Relaxed surfaces of Zr2Ge3 (Pmmn)

Miller indices refer to the conventional cell with roughly a = 3.9 Å, b = 3.8 Å, c = 50.6 Å. A slab's termination, or an adsorbate's site, needn't be the most stable one. Unless it was free, the lattice is the bulk crystal's, which may come from another functional.

A (001) slab (24 Ge and 16 Zr atoms), relaxed in RPBE:
40
Lattice="3.8661 0 0 0 3.8926 0 0 0 63.4335" pbc="T T F"
Ge 2.9 0.973 7.324
Ge 0.967 2.919 7.428
Zr 2.9 2.919 9.792
Ge 0.967 0.973 10.106
Ge 2.9 0.973 12.116
Zr 0.967 2.919 12.701
Zr 2.9 0.973 14.936
Ge 0.967 2.919 15.46
Ge 2.9 2.919 17.293
Zr 0.967 0.973 17.819
Zr 2.9 2.919 20.069
Ge 0.967 0.973 20.593
Ge 2.9 0.973 22.421
Zr 0.967 2.919 23.132
Ge 0.967 0.973 25.339
Ge 2.9 2.919 25.324
Zr 2.9 0.973 27.538
Ge 0.967 2.919 28.239
Ge 2.9 2.919 30.069
Zr 0.967 0.973 30.583
Zr 2.9 2.919 32.85
Ge 0.967 0.973 33.365
Ge 2.9 0.973 35.194
Zr 0.967 2.919 35.896
Ge 0.967 0.973 38.109
Ge 2.9 2.919 38.094
Zr 2.9 0.973 40.302
Ge 0.967 2.919 41.012
Ge 2.9 2.919 42.841
Zr 0.967 0.973 43.365
Zr 2.9 2.919 45.615
Ge 0.967 0.973 46.141
Ge 2.9 0.973 47.973
Zr 0.967 2.919 48.498
Zr 2.9 0.973 50.732
Ge 0.967 2.919 51.318
Ge 2.9 2.919 53.327
Zr 0.967 0.973 53.642
Ge 2.9 0.973 56.005
Ge 0.967 2.919 56.11

A (001) slab with H added as an adsorbate (96 Ge, 1 H and 64 Zr atoms), relaxed in RPBE with the first 80 atoms held:
161
Lattice="0 7.7852 0 -7.7321 -3.8926 0 0 0 63.4335" pbc="T T F"
Ge -4.833 0.973 6.074
Ge -0.967 0.973 6.074
Ge -4.833 4.866 6.074
Ge -0.967 4.866 6.074
Ge -6.766 -0.973 6.178
Ge -2.9 -0.973 6.178
Ge -6.766 2.919 6.178
Ge -2.9 2.919 6.178
Zr -4.833 -0.973 8.542
Zr -4.833 2.919 8.542
Zr -0.967 2.919 8.542
Zr -0.967 6.812 8.542
Ge -6.766 -2.919 8.856
Ge -6.766 0.973 8.856
Ge -2.9 0.973 8.856
Ge -2.9 4.866 8.856
Ge -4.833 0.973 10.866
Ge -0.967 0.973 10.866
Ge -4.833 4.866 10.866
Ge -0.967 4.866 10.866
Zr -6.766 -0.973 11.451
Zr -2.9 -0.973 11.451
Zr -6.766 2.919 11.451
Zr -2.9 2.919 11.451
Zr -4.833 0.973 13.686
Zr -0.967 0.973 13.686
Zr -4.833 4.866 13.686
Zr -0.967 4.866 13.686
Ge -6.766 -0.973 14.21
Ge -2.9 -0.973 14.21
Ge -6.766 2.919 14.21
Ge -2.9 2.919 14.21
Ge -4.833 -0.973 16.043
Ge -4.833 2.919 16.043
Ge -0.967 2.919 16.043
Ge -0.967 6.812 16.043
Zr -6.766 -2.919 16.569
Zr -6.766 0.973 16.569
Zr -2.9 0.973 16.569
Zr -2.9 4.866 16.569
Zr -4.833 -0.973 18.819
Zr -4.833 2.919 18.819
Zr -0.967 2.919 18.819
Zr -0.967 6.812 18.819
Ge -6.766 -2.919 19.343
Ge -6.766 0.973 19.343
Ge -2.9 0.973 19.343
Ge -2.9 4.866 19.343
Ge -4.833 0.973 21.171
Ge -0.967 0.973 21.171
Ge -4.833 4.866 21.171
Ge -0.967 4.866 21.171
Zr -6.766 -0.973 21.882
Zr -2.9 -0.973 21.882
Zr -6.766 2.919 21.882
Zr -2.9 2.919 21.882
Ge -6.766 -2.919 24.089
Ge -4.833 -0.973 24.074
Ge -6.766 0.973 24.089
Ge -2.9 0.973 24.089
Ge -4.833 2.919 24.074
Ge -0.967 2.919 24.074
Ge -2.9 4.866 24.089
Ge -0.967 6.812 24.074
Zr -4.833 0.973 26.288
Zr -0.967 0.973 26.288
Zr -4.833 4.866 26.288
Zr -0.967 4.866 26.288
Ge -6.766 -0.973 26.989
Ge -2.9 -0.973 26.989
Ge -6.766 2.919 26.989
Ge -2.9 2.919 26.989
Ge -4.833 -0.973 28.819
Ge -4.833 2.919 28.819
Ge -0.967 2.919 28.819
Ge -0.967 6.812 28.819
Zr -6.766 -2.919 29.333
Zr -6.766 0.973 29.333
Zr -2.9 0.973 29.333
Zr -2.9 4.866 29.333
Zr -4.834 -0.973 31.599
Zr -4.834 2.92 31.599
Zr -0.968 2.92 31.599
Zr -0.968 6.813 31.599
Ge -6.767 -2.919 32.112
Ge -6.767 0.974 32.112
Ge -2.901 0.974 32.112
Ge -2.901 4.867 32.112
Ge -4.834 0.974 33.943
Ge -0.968 0.974 33.943
Ge -4.834 4.867 33.943
Ge -0.968 4.867 33.943
Zr -6.767 -0.972 34.644
Zr -2.901 -0.972 34.644
Zr -6.768 2.921 34.644
Zr -2.901 2.921 34.644
Ge -4.835 -0.972 36.843
Ge -4.835 2.921 36.843
Ge -0.968 2.921 36.843
Ge -0.969 6.814 36.843
Ge -6.768 -2.918 36.861
Ge -6.768 0.974 36.861
Ge -2.902 0.974 36.861
Ge -2.902 4.867 36.861
Zr -4.835 0.976 39.054
Zr -0.969 0.976 39.055
Zr -4.835 4.867 39.054
Zr -0.969 4.867 39.054
Ge -6.769 -0.971 39.765
Ge -2.902 -0.971 39.765
Ge -6.768 2.921 39.765
Ge -2.903 2.922 39.764
Ge -4.836 -0.971 41.596
Ge -4.836 2.922 41.596
Ge -0.97 2.922 41.596
Ge -0.97 6.815 41.596
Zr -6.769 -2.917 42.117
Zr -6.769 0.976 42.117
Zr -2.903 0.975 42.114
Zr -2.903 4.869 42.114
Zr -4.836 -0.97 44.371
Zr -4.837 2.923 44.373
Zr -0.97 2.923 44.372
Zr -0.97 6.815 44.371
Ge -6.769 -2.916 44.891
Ge -6.77 0.976 44.891
Ge -2.903 0.976 44.889
Ge -2.903 4.869 44.889
Ge -4.836 0.978 46.726
Ge -0.97 0.978 46.726
Ge -4.836 4.868 46.726
Ge -0.97 4.868 46.726
Zr -6.766 -0.97 47.242
Zr -2.903 -0.97 47.232
Zr -6.773 2.923 47.242
Zr -2.903 2.923 47.233
Zr -4.828 0.978 49.491
Zr -0.978 0.978 49.49
Zr -4.828 4.869 49.491
Zr -0.978 4.869 49.49
Ge -6.792 -0.969 50.038
Ge -2.903 -0.969 50.033
Ge -6.746 2.924 50.039
Ge -2.904 2.923 50.067
Ge -4.839 -0.968 51.904
Ge -0.967 6.817 51.902
Ge -4.817 2.924 52.07
Ge -0.99 2.924 52.06
Zr -6.77 -2.914 52.388
Zr -6.77 0.978 52.388
Zr -2.902 0.952 52.543
Zr -2.903 4.896 52.541
Ge -2.9 -0.969 54.694
Ge -4.902 1.058 54.697
Ge -0.903 1.056 54.694
Ge -4.901 4.791 54.694
Ge -0.904 4.793 54.691
Ge -6.675 -0.968 54.83
Ge -6.861 2.925 54.849
Ge -2.897 2.927 55.285
H -2.914 -0.97 56.255

A (001) slab with H added as an adsorbate (96 Ge, 1 H and 64 Zr atoms), relaxed in RPBE with the first 80 atoms held:
161
Lattice="0 7.7852 0 -7.7321 -3.8926 0 0 0 63.4335" pbc="T T F"
Ge -4.833 0.973 6.074
Ge -0.967 0.973 6.074
Ge -4.833 4.866 6.074
Ge -0.967 4.866 6.074
Ge -6.766 -0.973 6.178
Ge -2.9 -0.973 6.178
Ge -6.766 2.919 6.178
Ge -2.9 2.919 6.178
Zr -4.833 -0.973 8.542
Zr -4.833 2.919 8.542
Zr -0.967 2.919 8.542
Zr -0.967 6.812 8.542
Ge -6.766 -2.919 8.856
Ge -6.766 0.973 8.856
Ge -2.9 0.973 8.856
Ge -2.9 4.866 8.856
Ge -4.833 0.973 10.866
Ge -0.967 0.973 10.866
Ge -4.833 4.866 10.866
Ge -0.967 4.866 10.866
Zr -6.766 -0.973 11.451
Zr -2.9 -0.973 11.451
Zr -6.766 2.919 11.451
Zr -2.9 2.919 11.451
Zr -4.833 0.973 13.686
Zr -0.967 0.973 13.686
Zr -4.833 4.866 13.686
Zr -0.967 4.866 13.686
Ge -6.766 -0.973 14.21
Ge -2.9 -0.973 14.21
Ge -6.766 2.919 14.21
Ge -2.9 2.919 14.21
Ge -4.833 -0.973 16.043
Ge -4.833 2.919 16.043
Ge -0.967 2.919 16.043
Ge -0.967 6.812 16.043
Zr -6.766 -2.919 16.569
Zr -6.766 0.973 16.569
Zr -2.9 0.973 16.569
Zr -2.9 4.866 16.569
Zr -4.833 -0.973 18.819
Zr -4.833 2.919 18.819
Zr -0.967 2.919 18.819
Zr -0.967 6.812 18.819
Ge -6.766 -2.919 19.343
Ge -6.766 0.973 19.343
Ge -2.9 0.973 19.343
Ge -2.9 4.866 19.343
Ge -4.833 0.973 21.171
Ge -0.967 0.973 21.171
Ge -4.833 4.866 21.171
Ge -0.967 4.866 21.171
Zr -6.766 -0.973 21.882
Zr -2.9 -0.973 21.882
Zr -6.766 2.919 21.882
Zr -2.9 2.919 21.882
Ge -6.766 -2.919 24.089
Ge -4.833 -0.973 24.074
Ge -6.766 0.973 24.089
Ge -2.9 0.973 24.089
Ge -4.833 2.919 24.074
Ge -0.967 2.919 24.074
Ge -2.9 4.866 24.089
Ge -0.967 6.812 24.074
Zr -4.833 0.973 26.288
Zr -0.967 0.973 26.288
Zr -4.833 4.866 26.288
Zr -0.967 4.866 26.288
Ge -6.766 -0.973 26.989
Ge -2.9 -0.973 26.989
Ge -6.766 2.919 26.989
Ge -2.9 2.919 26.989
Ge -4.833 -0.973 28.819
Ge -4.833 2.919 28.819
Ge -0.967 2.919 28.819
Ge -0.967 6.812 28.819
Zr -6.766 -2.919 29.333
Zr -6.766 0.973 29.333
Zr -2.9 0.973 29.333
Zr -2.9 4.866 29.333
Zr -4.835 -0.974 31.599
Zr -4.835 2.919 31.599
Zr -0.969 2.919 31.599
Zr -0.969 6.812 31.599
Ge -6.768 -2.92 32.112
Ge -6.768 0.973 32.112
Ge -2.902 0.973 32.112
Ge -2.902 4.865 32.112
Ge -4.837 0.972 33.943
Ge -0.971 0.972 33.944
Ge -4.837 4.865 33.943
Ge -0.971 4.865 33.943
Zr -6.77 -0.974 34.645
Zr -2.904 -0.974 34.644
Zr -6.77 2.919 34.645
Zr -2.904 2.919 34.644
Ge -4.839 -0.974 36.845
Ge -4.838 2.918 36.844
Ge -0.972 2.918 36.844
Ge -0.973 6.811 36.844
Ge -6.772 -2.92 36.862
Ge -6.772 0.972 36.862
Ge -2.906 0.972 36.862
Ge -2.906 4.865 36.862
Zr -4.84 0.973 39.056
Zr -0.975 0.972 39.056
Zr -4.84 4.864 39.056
Zr -0.975 4.865 39.056
Ge -6.774 -0.974 39.766
Ge -2.908 -0.974 39.766
Ge -6.774 2.918 39.765
Ge -2.908 2.918 39.766
Ge -4.842 -0.974 41.598
Ge -4.843 2.919 41.597
Ge -0.977 2.919 41.597
Ge -0.977 6.811 41.597
Zr -6.776 -2.92 42.117
Zr -6.776 0.972 42.117
Zr -2.91 0.972 42.119
Zr -2.91 4.865 42.119
Zr -4.845 -0.974 44.373
Zr -4.845 2.919 44.372
Zr -0.979 2.919 44.373
Zr -0.979 6.811 44.372
Ge -6.778 -2.922 44.892
Ge -6.778 0.974 44.892
Ge -2.912 0.973 44.893
Ge -2.912 4.865 44.893
Ge -4.847 0.976 46.726
Ge -0.98 0.97 46.725
Ge -4.847 4.862 46.726
Ge -0.98 4.868 46.726
Zr -6.779 -0.973 47.231
Zr -2.918 -0.974 47.243
Zr -2.909 2.919 47.243
Zr -6.78 2.919 47.251
Zr -4.851 0.975 49.489
Zr -0.977 0.969 49.487
Zr -4.852 4.862 49.488
Zr -0.977 4.868 49.488
Ge -6.78 -0.974 50.018
Ge -2.878 -0.974 50.045
Ge -2.95 2.919 50.046
Ge -6.78 2.919 50.097
Ge -4.808 -0.975 51.86
Ge -1.018 2.918 51.859
Ge -4.874 2.918 52.133
Ge -0.952 6.808 52.125
Zr -2.912 0.97 52.409
Zr -2.913 4.864 52.412
Zr -6.782 -2.846 52.478
Zr -6.78 0.896 52.479
H -6.777 -0.971 53.46
Ge -4.802 0.991 54.749
Ge -1.024 0.955 54.766
Ge -4.807 4.854 54.757
Ge -1.022 4.88 54.767
Ge -2.889 -0.972 54.899
Ge -6.777 2.915 54.891
Ge -2.937 2.918 54.885
Ge -6.782 -0.957 55.273

A (001) slab with OH added as an adsorbate (96 Ge, 1 H, 1 O and 64 Zr atoms), relaxed in RPBE with the first 80 atoms held:
162
Lattice="0 7.7852 0 -7.7321 -3.8926 0 0 0 63.4335" pbc="T T F"
Ge -4.833 0.973 6.074
Ge -0.967 0.973 6.074
Ge -4.833 4.866 6.074
Ge -0.967 4.866 6.074
Ge -6.766 -0.973 6.178
Ge -2.9 -0.973 6.178
Ge -6.766 2.919 6.178
Ge -2.9 2.919 6.178
Zr -4.833 -0.973 8.542
Zr -4.833 2.919 8.542
Zr -0.967 2.919 8.542
Zr -0.967 6.812 8.542
Ge -6.766 -2.919 8.856
Ge -6.766 0.973 8.856
Ge -2.9 0.973 8.856
Ge -2.9 4.866 8.856
Ge -4.833 0.973 10.866
Ge -0.967 0.973 10.866
Ge -4.833 4.866 10.866
Ge -0.967 4.866 10.866
Zr -6.766 -0.973 11.451
Zr -2.9 -0.973 11.451
Zr -6.766 2.919 11.451
Zr -2.9 2.919 11.451
Zr -4.833 0.973 13.686
Zr -0.967 0.973 13.686
Zr -4.833 4.866 13.686
Zr -0.967 4.866 13.686
Ge -6.766 -0.973 14.21
Ge -2.9 -0.973 14.21
Ge -6.766 2.919 14.21
Ge -2.9 2.919 14.21
Ge -4.833 -0.973 16.043
Ge -4.833 2.919 16.043
Ge -0.967 2.919 16.043
Ge -0.967 6.812 16.043
Zr -6.766 -2.919 16.569
Zr -6.766 0.973 16.569
Zr -2.9 0.973 16.569
Zr -2.9 4.866 16.569
Zr -4.833 -0.973 18.819
Zr -4.833 2.919 18.819
Zr -0.967 2.919 18.819
Zr -0.967 6.812 18.819
Ge -6.766 -2.919 19.343
Ge -6.766 0.973 19.343
Ge -2.9 0.973 19.343
Ge -2.9 4.866 19.343
Ge -4.833 0.973 21.171
Ge -0.967 0.973 21.171
Ge -4.833 4.866 21.171
Ge -0.967 4.866 21.171
Zr -6.766 -0.973 21.882
Zr -2.9 -0.973 21.882
Zr -6.766 2.919 21.882
Zr -2.9 2.919 21.882
Ge -6.766 -2.919 24.089
Ge -4.833 -0.973 24.074
Ge -6.766 0.973 24.089
Ge -2.9 0.973 24.089
Ge -4.833 2.919 24.074
Ge -0.967 2.919 24.074
Ge -2.9 4.866 24.089
Ge -0.967 6.812 24.074
Zr -4.833 0.973 26.288
Zr -0.967 0.973 26.288
Zr -4.833 4.866 26.288
Zr -0.967 4.866 26.288
Ge -6.766 -0.973 26.989
Ge -2.9 -0.973 26.989
Ge -6.766 2.919 26.989
Ge -2.9 2.919 26.989
Ge -4.833 -0.973 28.819
Ge -4.833 2.919 28.819
Ge -0.967 2.919 28.819
Ge -0.967 6.812 28.819
Zr -6.766 -2.919 29.333
Zr -6.766 0.973 29.333
Zr -2.9 0.973 29.333
Zr -2.9 4.866 29.333
Zr -4.833 -0.973 31.599
Zr -4.833 2.919 31.599
Zr -0.967 2.919 31.599
Zr -0.967 6.812 31.599
Ge -6.766 -2.92 32.112
Ge -6.766 0.973 32.112
Ge -2.9 0.973 32.112
Ge -2.9 4.865 32.112
Ge -4.833 0.973 33.944
Ge -0.967 0.973 33.944
Ge -4.833 4.865 33.944
Ge -0.967 4.865 33.944
Zr -6.766 -0.974 34.645
Zr -2.9 -0.974 34.644
Zr -6.766 2.919 34.645
Zr -2.899 2.919 34.644
Ge -4.833 -0.974 36.844
Ge -4.833 2.919 36.844
Ge -0.967 2.919 36.844
Ge -0.967 6.811 36.844
Ge -6.766 -2.92 36.863
Ge -6.766 0.972 36.863
Ge -2.9 0.973 36.862
Ge -2.9 4.865 36.862
Zr -4.833 0.973 39.056
Zr -0.967 0.972 39.056
Zr -4.833 4.865 39.056
Zr -0.967 4.865 39.056
Ge -6.766 -0.974 39.767
Ge -2.9 -0.974 39.767
Ge -6.766 2.919 39.766
Ge -2.901 2.919 39.767
Ge -4.833 -0.974 41.598
Ge -4.833 2.918 41.599
Ge -0.967 2.918 41.598
Ge -0.967 6.811 41.599
Zr -6.766 -2.92 42.115
Zr -6.766 0.972 42.115
Zr -2.9 0.972 42.12
Zr -2.9 4.865 42.12
Zr -4.833 -0.975 44.374
Zr -4.833 2.918 44.376
Zr -0.967 2.918 44.374
Zr -0.967 6.81 44.376
Ge -6.766 -2.92 44.89
Ge -6.766 0.971 44.889
Ge -2.9 0.972 44.894
Ge -2.9 4.864 44.894
Ge -4.834 0.973 46.73
Ge -0.967 0.971 46.732
Ge -4.833 4.863 46.732
Ge -0.967 4.865 46.73
Zr -6.766 -0.975 47.232
Zr -2.903 -0.975 47.245
Zr -6.766 2.919 47.23
Zr -2.897 2.918 47.245
Zr -4.843 0.97 49.497
Zr -0.957 0.972 49.499
Zr -4.844 4.865 49.498
Zr -0.958 4.863 49.496
Ge -6.766 -0.973 50.035
Ge -2.881 -0.975 50.033
Ge -2.92 2.918 50.033
Ge -6.767 2.915 50.057
Ge -4.846 -0.971 51.914
Ge -0.955 2.922 51.911
Ge -4.853 2.913 52.023
Ge -0.949 6.806 52.026
Zr -2.897 0.972 52.376
Zr -2.905 4.865 52.379
Zr -6.766 -2.92 52.569
Zr -6.768 0.964 52.628
Ge -6.769 -0.991 54.721
Ge -1.051 0.837 54.682
Ge -4.721 1.116 54.734
Ge -4.753 4.733 54.685
Ge -1.08 5.009 54.736
Ge -3.049 -0.971 54.777
Ge -2.753 2.919 54.765
Ge -6.765 2.939 55.317
O -6.772 -0.866 56.553
H -6.724 -1.754 56.95

A (001) slab with OH added as an adsorbate (96 Ge, 1 H, 1 O and 64 Zr atoms), relaxed in RPBE with the first 80 atoms held:
162
Lattice="0 7.7852 0 -7.7321 -3.8926 0 0 0 63.4335" pbc="T T F"
Ge -4.833 0.973 6.074
Ge -0.967 0.973 6.074
Ge -4.833 4.866 6.074
Ge -0.967 4.866 6.074
Ge -6.766 -0.973 6.178
Ge -2.9 -0.973 6.178
Ge -6.766 2.919 6.178
Ge -2.9 2.919 6.178
Zr -4.833 -0.973 8.542
Zr -4.833 2.919 8.542
Zr -0.967 2.919 8.542
Zr -0.967 6.812 8.542
Ge -6.766 -2.919 8.856
Ge -6.766 0.973 8.856
Ge -2.9 0.973 8.856
Ge -2.9 4.866 8.856
Ge -4.833 0.973 10.866
Ge -0.967 0.973 10.866
Ge -4.833 4.866 10.866
Ge -0.967 4.866 10.866
Zr -6.766 -0.973 11.451
Zr -2.9 -0.973 11.451
Zr -6.766 2.919 11.451
Zr -2.9 2.919 11.451
Zr -4.833 0.973 13.686
Zr -0.967 0.973 13.686
Zr -4.833 4.866 13.686
Zr -0.967 4.866 13.686
Ge -6.766 -0.973 14.21
Ge -2.9 -0.973 14.21
Ge -6.766 2.919 14.21
Ge -2.9 2.919 14.21
Ge -4.833 -0.973 16.043
Ge -4.833 2.919 16.043
Ge -0.967 2.919 16.043
Ge -0.967 6.812 16.043
Zr -6.766 -2.919 16.569
Zr -6.766 0.973 16.569
Zr -2.9 0.973 16.569
Zr -2.9 4.866 16.569
Zr -4.833 -0.973 18.819
Zr -4.833 2.919 18.819
Zr -0.967 2.919 18.819
Zr -0.967 6.812 18.819
Ge -6.766 -2.919 19.343
Ge -6.766 0.973 19.343
Ge -2.9 0.973 19.343
Ge -2.9 4.866 19.343
Ge -4.833 0.973 21.171
Ge -0.967 0.973 21.171
Ge -4.833 4.866 21.171
Ge -0.967 4.866 21.171
Zr -6.766 -0.973 21.882
Zr -2.9 -0.973 21.882
Zr -6.766 2.919 21.882
Zr -2.9 2.919 21.882
Ge -6.766 -2.919 24.089
Ge -4.833 -0.973 24.074
Ge -6.766 0.973 24.089
Ge -2.9 0.973 24.089
Ge -4.833 2.919 24.074
Ge -0.967 2.919 24.074
Ge -2.9 4.866 24.089
Ge -0.967 6.812 24.074
Zr -4.833 0.973 26.288
Zr -0.967 0.973 26.288
Zr -4.833 4.866 26.288
Zr -0.967 4.866 26.288
Ge -6.766 -0.973 26.989
Ge -2.9 -0.973 26.989
Ge -6.766 2.919 26.989
Ge -2.9 2.919 26.989
Ge -4.833 -0.973 28.819
Ge -4.833 2.919 28.819
Ge -0.967 2.919 28.819
Ge -0.967 6.812 28.819
Zr -6.766 -2.919 29.333
Zr -6.766 0.973 29.333
Zr -2.9 0.973 29.333
Zr -2.9 4.866 29.333
Zr -4.833 -0.973 31.599
Zr -4.833 2.919 31.599
Zr -0.967 2.92 31.599
Zr -0.967 6.812 31.599
Ge -6.766 -2.919 32.112
Ge -6.766 0.973 32.112
Ge -2.9 0.973 32.112
Ge -2.9 4.866 32.112
Ge -4.833 0.973 33.943
Ge -0.967 0.973 33.943
Ge -4.833 4.866 33.943
Ge -0.967 4.866 33.943
Zr -6.766 -0.973 34.644
Zr -2.9 -0.973 34.644
Zr -6.766 2.92 34.645
Zr -2.9 2.919 34.644
Ge -4.833 -0.973 36.844
Ge -4.833 2.92 36.844
Ge -0.967 2.92 36.844
Ge -0.968 6.812 36.844
Ge -6.767 -2.919 36.862
Ge -6.766 0.973 36.862
Ge -2.9 0.973 36.862
Ge -2.901 4.866 36.862
Zr -4.834 0.974 39.057
Zr -0.968 0.973 39.055
Zr -4.834 4.866 39.056
Zr -0.968 4.866 39.055
Ge -6.767 -0.973 39.766
Ge -2.9 -0.973 39.766
Ge -6.767 2.92 39.766
Ge -2.9 2.92 39.766
Ge -4.834 -0.973 41.595
Ge -4.834 2.92 41.595
Ge -0.968 2.92 41.596
Ge -0.968 6.812 41.597
Zr -6.768 -2.919 42.118
Zr -6.766 0.973 42.118
Zr -2.901 0.973 42.117
Zr -2.901 4.866 42.118
Zr -4.835 -0.974 44.37
Zr -4.835 2.919 44.37
Zr -0.969 2.919 44.372
Zr -0.969 6.812 44.374
Ge -6.767 -2.92 44.89
Ge -6.77 0.973 44.893
Ge -2.902 0.972 44.888
Ge -2.9 4.866 44.892
Ge -4.833 0.974 46.714
Ge -0.969 0.974 46.717
Ge -4.836 4.869 46.717
Ge -0.968 4.869 46.733
Zr -6.768 -0.969 47.243
Zr -2.903 -0.974 47.243
Zr -6.764 2.919 47.243
Zr -2.901 2.924 47.234
Zr -4.845 0.967 49.475
Zr -0.968 0.972 49.476
Zr -4.822 4.864 49.478
Zr -0.977 4.864 49.508
Ge -6.768 -0.985 50.038
Ge -6.78 2.929 50.046
Ge -2.909 2.901 50.017
Ge -2.891 -0.959 50.055
Ge -4.83 -0.989 51.915
Ge -4.837 2.905 51.892
Ge -0.984 2.857 51.907
Ge -0.976 6.835 52.019
Zr -6.802 0.959 52.382
Zr -2.891 4.83 52.393
Zr -6.716 -2.933 52.575
Zr -2.945 0.955 52.633
Ge -7.081 -0.927 54.639
Ge -5.041 1.278 54.614
Ge -1.009 4.965 54.608
Ge -4.664 4.84 54.702
Ge -2.882 -1.015 54.757
Ge -6.906 2.988 54.845
Ge -2.867 2.988 54.923
Ge -1.084 1.013 55.454
O -5.803 -0.06 56.005
H -5.111 -0.72 56.239

A (001) slab (96 Ge and 64 Zr atoms), relaxed in RPBE with the first 80 atoms held:
160
Lattice="0 7.7852 0 -7.7321 -3.8926 0 0 0 63.4335" pbc="T T F"
Ge -4.833 0.973 6.074
Ge -0.967 0.973 6.074
Ge -4.833 4.866 6.074
Ge -0.967 4.866 6.074
Ge -6.766 -0.973 6.178
Ge -2.9 -0.973 6.178
Ge -6.766 2.919 6.178
Ge -2.9 2.919 6.178
Zr -4.833 -0.973 8.542
Zr -4.833 2.919 8.542
Zr -0.967 2.919 8.542
Zr -0.967 6.812 8.542
Ge -6.766 -2.919 8.856
Ge -6.766 0.973 8.856
Ge -2.9 0.973 8.856
Ge -2.9 4.866 8.856
Ge -4.833 0.973 10.866
Ge -0.967 0.973 10.866
Ge -4.833 4.866 10.866
Ge -0.967 4.866 10.866
Zr -6.766 -0.973 11.451
Zr -2.9 -0.973 11.451
Zr -6.766 2.919 11.451
Zr -2.9 2.919 11.451
Zr -4.833 0.973 13.686
Zr -0.967 0.973 13.686
Zr -4.833 4.866 13.686
Zr -0.967 4.866 13.686
Ge -6.766 -0.973 14.21
Ge -2.9 -0.973 14.21
Ge -6.766 2.919 14.21
Ge -2.9 2.919 14.21
Ge -4.833 -0.973 16.043
Ge -4.833 2.919 16.043
Ge -0.967 2.919 16.043
Ge -0.967 6.812 16.043
Zr -6.766 -2.919 16.569
Zr -6.766 0.973 16.569
Zr -2.9 0.973 16.569
Zr -2.9 4.866 16.569
Zr -4.833 -0.973 18.819
Zr -4.833 2.919 18.819
Zr -0.967 2.919 18.819
Zr -0.967 6.812 18.819
Ge -6.766 -2.919 19.343
Ge -6.766 0.973 19.343
Ge -2.9 0.973 19.343
Ge -2.9 4.866 19.343
Ge -4.833 0.973 21.171
Ge -0.967 0.973 21.171
Ge -4.833 4.866 21.171
Ge -0.967 4.866 21.171
Zr -6.766 -0.973 21.882
Zr -2.9 -0.973 21.882
Zr -6.766 2.919 21.882
Zr -2.9 2.919 21.882
Ge -6.766 -2.919 24.089
Ge -4.833 -0.973 24.074
Ge -6.766 0.973 24.089
Ge -2.9 0.973 24.089
Ge -4.833 2.919 24.074
Ge -0.967 2.919 24.074
Ge -2.9 4.866 24.089
Ge -0.967 6.812 24.074
Zr -4.833 0.973 26.288
Zr -0.967 0.973 26.288
Zr -4.833 4.866 26.288
Zr -0.967 4.866 26.288
Ge -6.766 -0.973 26.989
Ge -2.9 -0.973 26.989
Ge -6.766 2.919 26.989
Ge -2.9 2.919 26.989
Ge -4.833 -0.973 28.819
Ge -4.833 2.919 28.819
Ge -0.967 2.919 28.819
Ge -0.967 6.812 28.819
Zr -6.766 -2.919 29.333
Zr -6.766 0.973 29.333
Zr -2.9 0.973 29.333
Zr -2.9 4.866 29.333
Zr -4.832 -0.973 31.599
Zr -4.832 2.919 31.599
Zr -0.966 2.919 31.599
Zr -0.966 6.812 31.599
Ge -6.765 -2.919 32.112
Ge -6.765 0.973 32.112
Ge -2.899 0.973 32.112
Ge -2.899 4.866 32.112
Ge -4.833 0.973 33.943
Ge -0.967 0.973 33.943
Ge -4.833 4.866 33.943
Ge -0.967 4.866 33.943
Zr -6.766 -0.973 34.645
Zr -2.9 -0.973 34.645
Zr -6.766 2.919 34.645
Zr -2.9 2.919 34.645
Ge -4.833 -0.973 36.844
Ge -4.833 2.92 36.845
Ge -0.967 2.919 36.844
Ge -0.967 6.812 36.845
Ge -6.766 -2.919 36.862
Ge -6.766 0.973 36.862
Ge -2.9 0.973 36.862
Ge -2.9 4.866 36.862
Zr -4.833 0.973 39.055
Zr -0.967 0.973 39.055
Zr -4.833 4.866 39.056
Zr -0.967 4.866 39.056
Ge -6.766 -0.973 39.766
Ge -2.9 -0.973 39.766
Ge -6.766 2.919 39.766
Ge -2.9 2.919 39.766
Ge -4.833 -0.973 41.596
Ge -4.833 2.92 41.596
Ge -0.967 2.919 41.596
Ge -0.967 6.812 41.596
Zr -6.766 -2.92 42.119
Zr -6.766 0.973 42.119
Zr -2.9 0.973 42.119
Zr -2.9 4.866 42.119
Zr -4.833 -0.973 44.37
Zr -4.834 2.919 44.37
Zr -0.968 2.919 44.37
Zr -0.967 6.812 44.37
Ge -6.767 -2.919 44.895
Ge -6.766 0.973 44.895
Ge -2.9 0.973 44.894
Ge -2.9 4.866 44.895
Ge -4.834 0.973 46.724
Ge -0.968 0.973 46.724
Ge -4.834 4.866 46.724
Ge -0.968 4.865 46.723
Zr -6.767 -0.973 47.245
Zr -2.9 -0.973 47.245
Zr -6.767 2.919 47.245
Zr -2.901 2.919 47.245
Zr -4.834 0.973 49.484
Zr -0.968 0.973 49.484
Zr -4.834 4.866 49.484
Zr -0.968 4.866 49.483
Ge -6.767 -0.973 50.063
Ge -2.902 -0.973 50.062
Ge -6.767 2.919 50.062
Ge -2.899 2.919 50.062
Ge -0.968 6.812 52.05
Ge -4.834 -0.974 52.064
Ge -4.833 2.919 52.05
Ge -0.968 2.918 52.063
Zr -6.767 -2.919 52.385
Zr -6.767 0.971 52.389
Zr -2.901 0.972 52.386
Zr -2.9 4.865 52.387
Ge -2.899 -0.974 54.742
Ge -6.767 2.919 54.719
Ge -2.903 2.918 54.743
Ge -6.765 -0.975 54.758
Ge -4.83 0.973 54.832
Ge -0.967 0.971 54.828
Ge -4.835 4.863 54.824
Ge -0.971 4.866 54.84
